Relaxed surfaces of KV3O8 (P21/m)

Miller indices refer to the conventional cell with roughly a = 5.0 Å, b = 8.3 Å, c = 7.5 Å, beta = 97.1°. A slab's termination, or an adsorbate's site, needn't be the most stable one. Unless it was free, the lattice is the bulk crystal's, which may come from another functional.

A (001) slab (4 K, 32 O and 12 V atoms), relaxed in r2SCAN+rVV10:
48
Lattice="4.9608 0 0 0 8.2732 0 0 0 29.4831" pbc="T T F"
K 3.056 6.205 8.035
O 0.434 4.74 8.424
O 0.434 7.67 8.424
O 0.267 2.068 8.998
O 2.571 0.79 9.204
O 2.571 3.347 9.204
V 0.904 0.435 9.549
V 0.904 3.702 9.549
V 3.35 2.068 10.382
O 3.672 6.205 10.551
O 4.494 0.712 10.94
O 4.494 3.425 10.94
O 1.372 4.862 11.048
O 1.372 7.548 11.048
O 2.246 2.068 11.528
V 2.5 6.205 11.64
V 4.94 4.57 12.431
V 4.94 7.84 12.431
O 3.273 4.932 12.843
O 3.273 7.478 12.843
O 0.647 6.205 13.008
O 0.506 0.594 13.522
O 0.506 3.543 13.522
K 2.771 2.068 14.224
K 2.19 6.205 15.259
O 4.455 4.73 15.961
O 4.455 7.679 15.961
O 4.314 2.068 16.475
O 1.687 0.795 16.64
O 1.687 3.341 16.64
V 0.021 0.433 17.052
V 0.021 3.703 17.052
V 2.461 2.068 17.843
O 2.715 6.205 17.955
O 3.589 0.725 18.435
O 3.589 3.412 18.435
O 0.467 4.848 18.543
O 0.467 7.562 18.543
O 1.288 2.068 18.932
V 1.611 6.205 19.101
V 4.056 4.571 19.934
V 4.056 7.838 19.934
O 2.39 4.926 20.279
O 2.39 7.484 20.279
O 4.694 6.205 20.485
O 4.527 0.604 21.059
O 4.527 3.533 21.059
K 1.905 2.068 21.448

A (011) slab (4 K, 32 O and 12 V atoms), relaxed in r2SCAN+rVV10:
48
Lattice="4.9608 0 0 -0.9278 11.1509 0 0 0 25.6644" pbc="T T F"
O 1.187 3.23 7.652
O -0.48 10.298 7.735
O 3.379 1.568 7.795
O 0.613 5.847 8.537
K 2.948 7.151 8.504
O 3.44 4.141 8.631
V 2.472 2.464 8.703
V 0.204 4.283 8.684
V 0.029 10.422 9.217
O 1.689 9.852 9.259
O 1.328 1.18 9.458
O -0.626 8.833 9.968
O 0.718 3.571 10.197
O 3.598 11.146 10.429
O 3.334 2.387 10.486
V -0.017 1.833 10.703
O 1.678 8.026 10.98
V 2.453 9.789 10.975
O -0.527 6.5 11.294
V 0.005 7.998 11.478
O 1.348 10.579 11.81
K 2.305 4.874 11.914
O 0.343 1.835 12.259
O 3.603 9.17 12.301
O -0.343 4.303 13.405
O 0.43 8.119 13.363
K 2.656 1.264 13.75
O 2.685 6.71 13.855
V 4.028 9.291 14.187
O -0.401 10.789 14.37
V 1.58 7.5 14.69
O 2.355 9.263 14.684
V 0.017 4.305 14.961
O 1.627 3.752 15.178
O 0.435 6.143 15.236
O 4.242 2.567 15.467
O -0.302 8.456 15.697
O 3.633 4.958 16.206
V 4.004 6.867 16.448
O 2.344 7.437 16.406
V 4.757 1.855 16.981
O 1.521 1.997 17.034
V 2.489 3.674 16.961
O 4.348 0.291 17.128
K 1.085 10.138 17.161
O 1.582 4.57 17.869
O -0.448 6.991 17.929
O 3.774 2.908 18.012

A (10-1) slab (6 K, 48 O and 18 V atoms), relaxed in r2SCAN+rVV10:
72
Lattice="8.4948 0 0 0 8.2732 0 0 0 27.6563" pbc="T T F"
O 2.273 6.205 7.378
O 3.65 0.727 7.708
O 3.65 3.41 7.708
O 0.941 0.234 8.029
O 0.941 3.902 8.029
K 7.624 6.205 8.109
V 2.382 4.58 8.159
V 2.382 7.83 8.159
V 4.477 2.068 8.615
O 4.769 6.205 8.637
O 5.943 0.82 8.929
O 5.943 3.317 8.929
O 2.593 4.959 9.831
O 2.593 7.451 9.831
O 3.819 2.068 10.059
V 4.072 6.205 10.064
O 7.705 4.71 10.413
O 7.705 7.7 10.413
V 6.477 0.451 10.517
V 6.477 3.685 10.517
O 7.293 2.068 10.85
O 4.962 4.842 10.879
O 4.962 7.568 10.879
K 1.451 2.068 11.212
K 0.889 6.205 12.068
O 5.903 0.729 12.411
O 5.903 3.408 12.411
O 3.578 6.205 12.418
V 4.381 4.568 12.737
V 4.381 7.842 12.737
O 3.162 0.59 12.797
O 3.162 3.547 12.797
O 6.754 6.205 12.961
V 6.913 2.068 13.171
O 8.356 0.801 13.277
O 8.356 3.336 13.277
O 4.849 4.937 14.379
O 4.849 7.472 14.379
V 6.292 6.205 14.485
O 6.452 2.068 14.696
V 0.329 0.431 14.919
V 0.329 3.705 14.919
O 1.548 4.727 14.859
O 1.548 7.683 14.859
O 1.133 2.068 15.238
O 7.302 4.865 15.245
O 7.302 7.545 15.245
K 3.821 2.068 15.589
K 3.259 6.205 16.444
O 8.243 0.705 16.777
O 8.243 3.431 16.777
O 5.912 6.205 16.806
V 6.728 4.588 17.139
V 6.728 7.822 17.139
O 5.5 0.573 17.243
O 5.5 3.563 17.243
V 0.639 2.068 17.592
O 0.891 6.205 17.597
O 2.117 0.822 17.825
O 2.117 3.315 17.825
O 7.262 4.957 18.728
O 7.262 7.453 18.728
O 8.436 2.068 19.02
V 0.234 6.205 19.041
V 2.329 0.443 19.498
K 5.581 2.068 19.547
V 2.329 3.693 19.498
O 3.769 4.371 19.627
O 3.769 8.039 19.627
O 1.061 4.863 19.948
O 1.061 7.547 19.948
O 2.437 2.068 20.278

A (10-2) slab (8 K, 64 O and 24 V atoms), relaxed in r2SCAN+rVV10:
96
Lattice="8.2732 0 0 0 11.6955 0 0 0 27.4278" pbc="T T F"
O 0.725 5.226 7.633
O 3.411 5.226 7.633
O 0.833 2.62 7.837
O 3.303 2.62 7.837
O 6.205 6.592 7.783
O 6.205 3.885 8.034
V 2.068 4.055 8.13
V 4.583 6.23 8.486
V 7.827 6.23 8.486
O 4.667 0.364 8.553
O 7.743 0.364 8.553
K 2.068 9.596 8.63
O 0.241 7.652 8.852
O 3.895 7.652 8.852
O 2.068 0.627 9.102
V 0.441 1.503 9.094
V 3.695 1.503 9.094
V 6.205 3.934 9.603
K 6.205 9.811 9.555
O 2.068 4.098 9.716
O 4.845 2.785 10.011
O 7.565 2.785 10.011
O 4.948 5.413 9.958
O 7.462 5.413 9.958
O 0.807 10.414 10.97
O 3.33 10.414 10.97
O 0.719 1.315 11.073
O 3.418 1.315 11.073
O 6.205 0.3 11.258
V 2.068 0.126 11.403
K 2.068 5.859 11.669
O 4.716 8.263 11.75
O 7.693 8.263 11.75
V 4.571 2.611 11.941
V 7.839 2.611 11.941
O 6.205 3.473 11.975
O 2.068 8.492 12.284
V 0.432 9.361 12.306
V 3.704 9.361 12.306
O 0.591 3.708 12.464
O 3.545 3.708 12.464
K 6.205 6.097 12.604
V 6.205 0.181 12.845
O 2.068 11.681 12.989
O 4.86 10.644 13.172
O 7.55 10.644 13.172
O 4.941 1.544 13.283
O 7.469 1.544 13.283
O 0.804 6.588 14.145
O 3.333 6.588 14.145
O 0.724 9.183 14.256
O 3.413 9.183 14.256
O 6.205 8.147 14.439
V 2.068 7.951 14.583
K 2.068 2.034 14.824
O 4.728 4.423 14.963
O 7.682 4.423 14.963
V 4.569 10.466 15.122
V 7.841 10.466 15.122
O 6.205 11.336 15.144
O 2.068 4.658 15.453
V 0.434 5.52 15.487
V 3.702 5.52 15.487
O 0.58 11.564 15.678
O 3.557 11.564 15.678
K 6.205 2.272 15.758
V 6.205 8.006 16.025
O 2.068 7.832 16.17
O 4.855 6.816 16.355
O 7.555 6.816 16.355
O 4.943 9.413 16.457
O 7.467 9.413 16.457
O 0.708 5.347 17.417
O 3.428 5.347 17.417
O 0.811 2.718 17.469
O 3.325 2.718 17.469
O 6.205 4.033 17.712
V 2.068 4.198 17.824
K 2.068 10.016 17.873
V 4.578 6.629 18.334
V 7.832 6.629 18.334
O 6.205 7.505 18.326
O 4.378 0.48 18.576
O 8.032 0.48 18.576
K 6.205 10.231 18.798
V 0.447 1.902 18.941
V 3.69 1.902 18.941
O 0.53 7.768 18.875
O 3.606 7.768 18.875
V 6.205 4.077 19.297
O 2.068 4.247 19.394
O 2.068 1.539 19.645
O 4.97 5.512 19.591
O 7.44 5.512 19.591
O 4.862 2.905 19.795
O 7.548 2.905 19.795

A (121) slab (8 K, 64 O and 24 V atoms), relaxed in r2SCAN+rVV10 with the first 38 atoms held:
96
Lattice="9.517 0 0 -3.378 11.3665 0 0 0 27.2261" pbc="T T F"
V 4.877 1.38 11.517
O 1.301 4.558 11.791
O 3.544 0.377 12.043
O 2.223 10.026 12.02
V -1.57 7.694 12.11
O 0.375 8.06 12.137
V -0.951 4.148 12.226
V 0.642 9.891 12.163
O -0.475 2.296 12.346
O -0.683 5.979 12.253
V 1.262 6.345 12.279
O 6.985 4.013 12.37
O -1.61 9.481 12.598
V 7.709 1.292 12.873
O 4.875 11.167 12.959
O 6.614 7.228 13.144
O 5.764 1.34 13.237
O 4.334 5.019 13.453
K 4.019 8.586 13.548
K 2.12 2.78 13.678
O 1.805 6.348 13.773
O 0.375 10.026 13.989
O -0.475 4.139 14.082
O 1.264 0.199 14.267
V -1.57 10.074 14.353
O 7.749 1.885 14.628
V 4.877 5.021 14.947
O -0.846 7.354 14.856
O 6.614 9.071 14.88
O 6.822 5.387 14.973
V 7.09 7.219 15
V 5.497 1.476 15.063
O 5.764 3.307 15.089
V 7.709 3.673 15.116
O 3.916 1.34 15.206
O 2.595 10.99 15.183
O 4.838 6.809 15.435
V 1.262 9.986 15.709
O 0.778 10.299 7.805
K -1.292 8.109 8.04
O 0.425 3.806 8.229
O 7.645 5.303 8.179
O 1.193 6.857 8.321
O 5.744 9.381 8.271
O 7.078 2.589 8.467
V 8.294 3.922 8.662
O 4.083 7.238 8.705
O 3.478 10.829 8.855
V 4.437 9.074 9.192
V 1.455 10.379 9.235
V 2.467 6.968 9.3
V 7.293 1.085 9.415
O 8.873 1.03 9.474
O 2.592 5.01 9.523
O 2.389 8.811 9.506
O 4.879 0.768 9.796
V 1.321 3.947 9.962
O 1.881 2.482 10.158
O 0.143 9.919 10.337
O -0.725 4.066 10.371
O -2.082 7.634 10.602
O 4.937 9.105 10.73
K -2.286 11.142 10.738
K 5.087 5.49 10.862
O 6.863 1.385 11.138
O 2.509 6.871 11.201
O 4.358 2.881 11.45
O 1.781 8.486 15.776
O 3.63 4.495 16.025
O -0.724 9.982 16.088
K 1.052 5.877 16.364
K 8.425 0.225 16.488
O 1.202 2.262 16.496
O 8.221 3.732 16.624
O 5.996 1.448 16.889
O 6.864 7.3 16.855
O 4.258 8.885 17.068
V 4.818 7.42 17.265
O 1.26 10.599 17.43
O 3.75 2.555 17.72
O 3.547 6.356 17.703
O -2.734 10.336 17.752
V -1.154 10.281 17.811
V 3.672 4.398 17.926
V 4.684 0.987 17.991
V 1.702 2.293 18.034
O 2.661 0.537 18.371
O 2.056 4.128 18.521
V -2.155 7.444 18.564
O -0.939 8.778 18.759
O 4.946 4.51 18.905
O 0.395 1.985 18.955
O -1.506 6.064 19.047
O 5.714 7.56 18.997
K 7.431 3.257 19.186
O 5.361 1.067 19.421

A (010) slab (4 K, 32 O and 12 V atoms), relaxed in r2SCAN+rVV10 with the first 20 atoms held:
48
Lattice="4.9608 0 0 -0.9278 7.4764 0 0 0 31.241" pbc="T T F"
O 0.457 3.79 12.201
O 2.366 5.559 12.286
K 2.189 0.515 13.552
O 2.727 3.225 13.552
V 1.594 4.345 13.552
O -0.269 5.745 13.552
O 2.366 5.559 14.818
O 0.457 3.79 14.903
O 4.445 1.203 15.027
V 4.032 5.175 15.188
V 0.001 2.302 16.053
O -0.412 6.273 16.214
O 3.576 3.686 16.338
O 1.667 1.917 16.423
O 4.302 1.732 17.689
V 2.439 3.131 17.689
O 1.306 4.251 17.689
K 1.844 6.962 17.689
O 1.667 1.917 18.955
O 3.576 3.686 19.04
O 4.261 0.827 6.992
V -0.23 1.967 8.002
O 3.711 3.45 8.013
O 1.505 2.067 8.121
K 1.437 7.079 9.116
V 2.467 3.22 9.301
O 1.529 4.496 9.286
O 4.225 1.435 9.595
O 1.628 2.021 10.627
O 3.607 3.627 10.747
O -0.429 6.238 10.855
V 0.008 2.271 11.15
V 4.02 5.155 11.902
O 4.618 1.184 12.256
O -0.585 6.293 18.985
V 0.013 2.321 19.339
V 4.025 5.205 20.091
O 4.462 1.239 20.386
O 0.426 3.849 20.494
O 2.405 5.456 20.614
O -0.192 6.041 21.646
V 1.565 4.257 21.94
O 2.504 2.981 21.955
K 2.596 0.398 22.125
O 2.528 5.409 23.12
O 0.322 4.027 23.228
V 4.263 5.51 23.239
O -0.228 6.649 24.249

A (110) slab (6 K, 48 O and 18 V atoms), relaxed in r2SCAN+rVV10 with the first 28 atoms held:
72
Lattice="7.5338 0 0 0.611 9.6272 0 0 0 29.4836" pbc="T T F"
V 5.25 3.328 12.161
O 3.829 4.642 12.202
O 3.705 2.468 13.051
V 2.284 3.781 13.092
O 6.276 3.879 13.242
O 1.8 5.558 13.306
V 4.116 0.695 13.388
K 0.241 0.634 13.49
O 5.836 8.766 13.527
O 3.829 6.964 13.584
O 2.865 0.19 14.236
O 1.697 3.277 14.662
V 5.25 7.627 14.719
O 1.257 7.805 14.733
O 5.225 1.315 14.822
O 6.276 6.414 14.751
V 2.284 6.592 14.765
O 4.058 4.402 15.248
O 3.705 7.256 15.9
K 6.681 3.958 15.994
O 1.697 5.453 15.956
V 2.807 3.897 16.096
O 0.646 0.713 16.241
O 5.734 8.662 16.178
V 4.639 0.811 16.392
O 3.218 2.125 16.433
V 1.673 1.264 17.323
O 3.705 9.577 17.281
O 1.45 5.388 8.024
O 4.132 4.772 8.411
V 2.709 5.904 8.863
O 2.804 7.661 8.92
O 5.693 1.985 9.012
O 4.547 9.554 9.23
V 4.758 3.438 9.376
K 0.806 2.983 9.457
O 1.395 0.454 10.025
O 3.547 2.774 10.212
V 3.113 8.958 10.199
V 5.157 0.619 10.272
O 6.884 9.124 10.379
O 2.298 5.608 10.493
O 5.821 4.123 10.602
O 4.783 6.837 11.024
O 2.436 7.905 11.535
O 3.771 0.168 11.615
O 5.777 1.686 11.79
K 7.374 6.67 11.771
V 3.481 6.442 11.854
O 1.246 3.17 12.049
O 5.677 1.422 17.434
V 4.053 7.777 17.63
O 1.146 2.906 17.694
K 7.694 7.549 17.712
O 3.152 4.424 17.868
O 5.098 6.315 17.948
O 2.751 7.382 18.46
O 1.102 0.469 18.882
O 5.236 8.611 18.991
O 0.65 5.095 19.104
V 1.766 3.973 19.212
O 3.375 1.818 19.271
V 4.421 5.262 19.285
O 5.528 4.138 19.459
K 6.116 1.609 20.027
V 2.165 1.154 20.107
O 2.987 4.665 20.253
O 1.23 2.607 20.471
O 4.73 6.558 20.564
V 4.824 8.315 20.621
O 3.402 9.447 21.072
O 6.084 8.831 21.459

A (120) slab (8 K, 64 O and 24 V atoms), relaxed in r2SCAN+rVV10 with the first 42 atoms held:
96
Lattice="7.5338 0 0 1.2219 12.8605 0 0 0 28.7225" pbc="T T F"
O 1.868 6.327 12.09
O 5.836 1.964 12.176
V 5.861 6.37 12.264
O 5.28 10.137 12.365
K 0.852 3.388 12.632
V 4.727 3.479 12.556
O 7.498 12.2 12.557
V 3.506 12.364 12.629
O 4.44 7.596 12.735
O 4.316 5.264 12.821
V 5.25 0.496 12.926
K 7.903 9.472 12.923
O 1.257 0.66 12.998
V 4.029 9.381 12.999
O 3.476 2.724 13.191
V 2.895 6.491 13.292
O 2.919 10.897 13.38
O 6.887 6.534 13.466
O 4.927 12.617 13.919
O 5.836 3.593 14.114
O 2.411 8.098 14.078
O 5.734 0.993 14.645
O 2.308 5.499 14.608
O 4.44 9.334 14.803
O 1.257 2.558 15.257
O 6.447 11.055 15.343
V 5.25 2.6 15.431
O 4.669 6.368 15.532
O 6.887 8.431 15.724
V 5.338 12.57 15.723
V 2.895 8.595 15.796
K 1.463 12.479 15.799
O 3.829 3.827 15.902
O 3.705 1.495 15.988
K 7.292 5.703 16.09
V 5.861 9.587 16.093
V 3.418 5.612 16.166
O 1.868 9.751 16.165
O 4.087 11.815 16.358
V 2.284 2.722 16.459
O 2.308 7.127 16.547
O 6.276 2.764 16.633
O 7.044 11.071 7.609
O 6.718 8.364 8.163
O 4.816 3.735 8.302
O 4.281 6.852 8.693
V 6.522 10.165 8.84
O 2.565 10.026 8.911
K 1.377 12.582 8.891
O 2.237 4.269 9.005
O 2.836 1.505 9.142
O 6.627 5.731 9.063
V 3.435 3.234 9.185
V 5.689 7.444 9.205
K 1.638 7.08 9.288
O 5.014 11.466 9.257
O 5.366 0.757 9.494
O 7.192 3.144 9.548
V 6.053 4.231 9.681
O 4.995 9.12 9.746
V 3.907 0.251 9.844
V 3.572 10.22 10.124
O 7.557 10.382 10.065
O 4.265 3.537 10.718
O 3.104 11.836 10.921
O 6.389 7.36 10.958
O 6.301 4.757 11.481
O 2.931 9.259 11.46
O 3.836 0.334 11.63
O 4.308 8.758 17.093
O 1.844 4.334 17.242
O 6.436 12.693 17.263
O 1.756 1.732 17.765
O 6.263 10.116 17.802
O 3.879 5.555 18.005
V 5.794 11.732 18.599
O 1.81 11.57 18.658
V 4.238 8.84 18.878
V 2.092 4.86 19.041
O 4.371 12.832 18.977
O 0.953 5.947 19.175
O 2.779 8.335 19.229
K 6.507 2.011 19.435
V 2.456 1.647 19.517
V 4.71 5.857 19.537
O 4.353 10.485 19.466
O 5.309 7.587 19.581
O 1.518 3.361 19.66
O 5.907 4.822 19.718
K 7.99 9.37 19.831
O 6.802 11.925 19.812
V 2.845 11.787 19.883
O 3.863 2.24 20.03
O 3.329 5.357 20.421
O 1.426 0.728 20.559
O 2.322 10.881 21.114

A (130) slab (10 K, 80 O and 30 V atoms), relaxed in r2SCAN+rVV10:
120
Lattice="7.5338 0 0 1.8329 16.9285 0 0 0 27.3354" pbc="T T F"
O 2.06 11.185 7.247
O 4.816 11.566 7.737
K 1.725 14.122 7.777
O 3.563 0.445 7.851
O 4.47 14.488 7.886
O 6.894 13.228 8.095
O 6.005 4.829 8.192
O 7.939 16.344 8.246
O 3.472 3.466 8.313
O 6.346 7.604 8.337
V 3.186 11.04 8.364
O 5.654 2.039 8.531
V 5.365 13.056 8.477
V 4.521 16.13 8.656
V 5.138 0.453 8.952
V 4.91 3.74 8.976
O 3.034 16.517 9.135
O 2.035 6.48 9.225
K 0.904 3.798 9.285
V 5.887 6.405 9.314
O 3.045 9.588 9.306
O 2.95 12.359 9.477
O 4.345 5.246 9.949
O 5.628 16.119 9.97
K 7.99 8.915 10.114
O 4.519 7.578 10.198
O 5.288 13.047 10.258
O 5.484 10.043 10.432
O 7.033 6.23 10.456
V 2.983 6.365 10.49
O 5.65 3.238 10.696
O 5.66 0.579 10.761
V 4.18 9.226 10.816
O 7.687 11.984 11.163
O 7.268 14.684 11.226
V 3.641 12.294 11.257
O 1.324 2.049 11.497
O 2.269 5.103 11.562
O 2.455 7.766 11.6
O 3.084 10.729 11.58
V 6.676 13.085 11.67
V 5.197 2.036 11.826
K 2.151 16.041 11.867
V 6.144 16.044 11.91
O 2.644 13.313 11.961
O 3.674 0.821 12.174
O 4.881 15.165 12.335
O 3.745 3.143 12.512
O 5.111 12.272 12.465
O 4.459 8.838 12.613
O 4.605 5.745 12.682
V 2.244 2.014 12.796
O 6.288 1.982 12.987
K 7.224 5.09 13.005
V 3.301 4.925 13.08
O 6.874 7.716 13.344
V 2.895 7.905 13.386
O 7.121 15.979 13.442
O 6.483 10.377 13.544
O 7.118 13.316 13.479
O 2.273 6.3 13.792
O 1.635 0.698 13.893
O 1.637 3.36 13.856
V 5.86 8.772 13.949
O 1.882 8.961 13.991
K 1.532 11.587 14.33
V 5.454 11.752 14.255
O 2.468 14.694 14.348
V 6.511 14.662 14.539
O 4.296 7.839 14.722
O 4.151 10.932 14.653
O 5.01 13.534 14.824
O 3.644 4.405 14.87
O 3.875 1.512 15.001
O 5.081 15.856 15.162
V 2.612 0.633 15.425
O 6.112 3.364 15.375
K 6.604 0.635 15.469
V 3.558 14.641 15.509
V 2.08 3.592 15.665
O 6.301 8.91 15.736
O 5.672 5.948 15.755
O 6.486 11.574 15.773
O 7.432 14.628 15.838
O 1.487 1.993 16.109
V 5.115 4.382 16.078
O 1.069 4.693 16.172
V 4.576 7.451 16.519
O 3.106 13.439 16.64
O 3.095 16.098 16.575
V 5.773 10.312 16.846
O 3.272 6.634 16.903
O 1.722 10.446 16.879
O 3.468 3.63 17.077
O 4.237 9.099 17.137
K 8.299 7.761 17.221
O 3.128 0.557 17.365
O 4.41 11.431 17.386
O 5.805 4.317 17.858
O 5.71 7.089 18.03
V 2.868 10.272 18.022
O 6.721 10.197 18.11
K 7.852 12.879 18.051
O 5.721 0.16 18.201
V 3.846 12.936 18.36
V 3.618 16.224 18.384
V 4.234 0.547 18.679
O 3.102 14.637 18.804
V 3.39 3.62 18.859
V 5.57 5.636 18.971
O 2.41 9.072 18.998
O 5.284 13.211 19.023
O 0.817 0.333 19.089
O 2.751 11.848 19.144
O 1.862 3.449 19.24
O 4.285 2.188 19.45
O 5.192 16.231 19.484
K 7.031 2.554 19.559
O 3.939 5.111 19.598
O 6.696 5.492 20.089

A (11-1) slab (6 K, 48 O and 18 V atoms), relaxed in r2SCAN+rVV10 with the first 28 atoms held:
72
Lattice="8.4948 0 0 -2.3552 9.3546 0 0 0 27.3807" pbc="T T F"
O 2.587 5.679 11.399
O 6.016 0.97 11.641
O 0.124 8.385 11.878
V 4.581 2.137 12.141
O 3.553 3.676 12.12
O 5.326 8.352 12.389
O 0.814 3.612 12.507
O 2.587 8.068 12.66
O 6.016 3.209 12.823
V 2.026 4.551 12.927
V 4.113 9.228 12.927
K -1.492 6.273 13.168
O 1.211 6.142 13.416
O 4.133 1.424 13.493
O 4.362 5.893 13.887
O 7.283 1.175 13.965
K 1.492 1.044 14.213
V 6.469 2.766 14.454
V 2.026 7.444 14.453
O 2.479 4.108 14.558
O 3.553 8.603 14.72
O -0.814 3.705 14.874
O 0.814 8.32 14.991
V 3.914 5.18 15.239
O 4.942 3.641 15.261
O 6.016 8.287 15.503
O 2.479 6.347 15.739
O 5.908 1.638 15.981
O 3.305 3.262 7.678
O 1.041 5.615 8.017
O 5.173 1.245 8.417
V 2.365 4.521 8.478
O 2.561 0.859 8.752
O 6.95 5.365 8.82
V 3.891 2.006 8.959
O 3.646 5.563 9.08
V -0.282 6.282 9.133
O -0.849 7.959 9.328
K 4.811 8.197 9.597
O 1.877 3.675 9.759
O 4.827 3.327 10.024
O 1.972 7.913 10.029
V 2.089 0.058 10.329
K 7.622 3.107 10.477
O 0.731 0.791 10.736
V 4.136 4.836 10.681
O 3.553 1.319 10.837
O 0.143 5.991 10.771
O 5.37 5.721 11.16
V 1.498 7.266 11.416
V 6.997 0.051 15.965
O 3.124 1.595 16.221
O 4.941 5.998 16.544
O -0.143 1.326 16.61
O -0.731 6.526 16.645
V 4.359 2.48 16.699
K 0.873 4.21 16.904
V 6.406 7.259 17.052
O 3.668 3.99 17.357
O 4.168 8.759 17.352
O 6.618 3.642 17.622
K 1.329 8.474 17.784
O -1.507 8.713 18.052
V 0.282 1.035 18.248
O 4.848 1.754 18.301
V 4.604 5.311 18.421
O 1.545 1.952 18.561
O 5.934 6.458 18.629
V 6.13 2.796 18.903
O 3.322 6.072 18.964
O 7.454 1.702 19.364
O 5.19 4.055 19.703

A (100) slab (6 K, 48 O and 18 V atoms), relaxed in r2SCAN+rVV10:
72
Lattice="7.5338 0 0 0 8.2732 0 0 0 31.2101" pbc="T T F"
O 2.295 6.205 7.917
O 0.906 0.381 7.961
O 0.906 3.755 7.961
V 2.077 4.569 8.654
V 2.077 7.841 8.654
O 3.438 0.718 8.967
O 3.438 3.419 8.967
V 3.747 2.068 10.107
O 1.445 4.96 10.219
O 3.923 6.205 10.164
O 1.445 7.45 10.219
K 7.481 2.068 10.579
O 4.956 0.821 11.091
O 2.533 2.068 11.136
O 4.956 3.316 11.091
V 2.641 6.205 11.105
K 6.537 6.205 11.064
O 3.045 4.836 12.237
O 3.045 7.574 12.237
V 4.517 0.456 12.731
V 4.517 3.68 12.731
O 1.06 6.205 12.818
O 0.52 0.609 12.902
O 0.52 3.528 12.902
O 5.57 4.733 13.299
O 5.57 7.676 13.299
O 5.052 2.068 13.461
V 1.571 4.558 13.506
V 1.571 7.852 13.506
O 3.031 0.73 14.044
O 3.031 3.407 14.044
O 3.406 6.205 14.943
O 1.052 4.927 15.135
O 1.052 7.483 15.135
V 3.494 2.068 15.217
K 7.146 2.068 15.486
K 6.089 6.205 15.724
V 2.207 6.205 15.993
O 4.649 0.791 16.075
O 4.649 3.346 16.075
O 2.295 2.068 16.267
O 2.67 4.866 17.167
O 2.67 7.544 17.167
V 4.13 0.421 17.704
V 4.13 3.716 17.704
O 0.649 6.205 17.749
O 0.131 0.597 17.911
O 0.131 3.54 17.911
O 5.181 4.746 18.308
O 5.181 7.664 18.308
O 4.641 2.068 18.392
V 1.184 4.593 18.479
V 1.184 7.817 18.479
O 2.656 0.699 18.973
O 2.656 3.437 18.973
V 3.06 2.068 20.105
K 6.698 2.068 20.146
O 0.745 4.957 20.119
O 3.167 6.205 20.074
O 0.745 7.453 20.119
K 5.753 6.205 20.631
O 4.255 0.823 20.991
O 1.778 2.068 21.046
O 4.255 3.313 20.991
V 1.954 6.205 21.103
O 2.263 4.854 22.243
O 2.263 7.556 22.243
V 3.623 0.432 22.556
V 3.623 3.704 22.556
O 4.795 4.518 23.249
O 4.795 7.892 23.249
O 3.406 2.068 23.293

A (13-1) slab (10 K, 80 O and 30 V atoms), relaxed in r2SCAN+rVV10 with the first 46 atoms held:
120
Lattice="8.4948 0 0 1.4293 15.4923 0 0 0 27.1265" pbc="T T F"
V 6.469 1.055 11.449
V 8.365 13.463 11.462
O 8.619 7.21 12.017
K 7.002 4.736 12.082
O 2.479 2.166 12.208
O 1.211 4.499 12.232
O 7.337 14.808 12.211
O 7.681 1.659 12.281
O 1.198 9.674 12.258
O 7.917 12.171 12.279
O 5.326 6.926 12.443
O 6.954 9.293 12.352
O 4.362 4.048 12.516
O 2.587 6.545 12.537
O 4.598 14.56 12.514
O 4.942 1.411 12.584
O 2.573 11.72 12.563
O 1.305 14.053 12.587
K 5.277 11.483 12.713
O 3.66 9.009 12.778
V 3.914 2.756 13.333
V 4.113 7.417 13.346
V 5.811 15.164 13.346
V 2.026 5.11 13.78
V 2.226 9.772 13.794
V 1.758 12.856 13.78
O 2.479 3.518 14.348
K 0.863 1.044 14.414
O 1.198 11.117 14.542
O 6.264 13.967 14.539
O 3.567 0.808 14.563
O 3.553 5.982 14.589
O 1.778 8.479 14.61
O 2.97 13.46 14.612
O 0.814 5.602 14.683
O 6.717 0.357 14.848
O 7.681 3.235 14.775
O 6.954 10.868 14.846
O 4.942 2.854 14.869
O 4.928 8.029 14.895
O 3.66 10.361 14.919
O 8.726 13.212 14.916
K 7.632 7.792 15.044
O 6.016 5.318 15.11
V 8.166 11.473 15.678
V 7.698 14.556 15.664
O 6.912 13.897 7.471
O 1.058 11.179 7.746
O 4.702 3.32 7.809
O 6.885 6.579 7.756
O 8.796 8.572 7.819
O 9.524 14.655 7.852
O 3.527 5.852 7.954
O 6.206 1.029 8.11
O 6.87 10.956 8.184
K 7.467 3.782 8.333
V 8.489 10.219 8.39
V 6.386 12.666 8.54
V 8.12 14.93 8.527
O 3.656 0.72 8.675
V 7.962 7.24 8.731
V 4.668 1.955 8.887
O 4.824 12.775 8.864
V 4.066 4.718 8.976
K 4.573 8.088 9.127
O 5.391 5.293 9.73
O 8.733 5.993 9.669
O 3.546 3 9.94
O 7.327 13.336 9.875
K 3.045 14.82 9.861
O 7.177 8.214 9.951
O 0.824 2.805 10.118
O 2.134 7.778 10.227
O 8.799 10.209 10.157
O 3.072 10.616 10.188
O 5.946 2.208 10.278
O 2.607 5.115 10.269
O 8.696 15.395 10.253
O 1.294 12.695 10.48
V 2.041 3.355 11.001
V 1.64 6.454 10.958
V 1.813 11.096 11.021
V 8.165 8.785 11.466
V 6.469 3.742 15.661
V 4.327 1.431 16.106
V 4.098 9.173 16.125
V 4.499 6.073 16.168
O 6.275 15.325 16.647
O 8.688 10.319 16.848
O 3.067 1.912 16.938
O 4.006 4.75 16.9
O 3.533 7.412 16.857
O 7.367 12.625 16.873
O 5.835 2.319 16.969
O 5.316 9.722 17.008
O 7.458 4.313 17.176
O 2.593 9.527 17.187
K 4.524 13.2 17.265
O 8.737 14.684 17.252
O 0.748 7.234 17.397
O 5.901 6.535 17.458
K 1.566 4.44 18
V 2.073 7.809 18.15
V 1.472 10.572 18.239
O 2.745 15.245 18.263
V 6.672 5.287 18.396
O 2.483 11.808 18.452
V 7.943 13.09 18.599
V 9.678 15.354 18.587
V 6.145 2.309 18.736
K 7.167 8.745 18.794
O 7.764 1.572 18.943
O 8.428 11.499 19.016
O 2.613 6.675 19.172
O 5.838 3.955 19.308
O 1.438 9.207 19.317
O 6.54 13.365 19.274
O 5.082 1.349 19.38
O 7.749 5.948 19.37
O 9.152 14.123 19.656
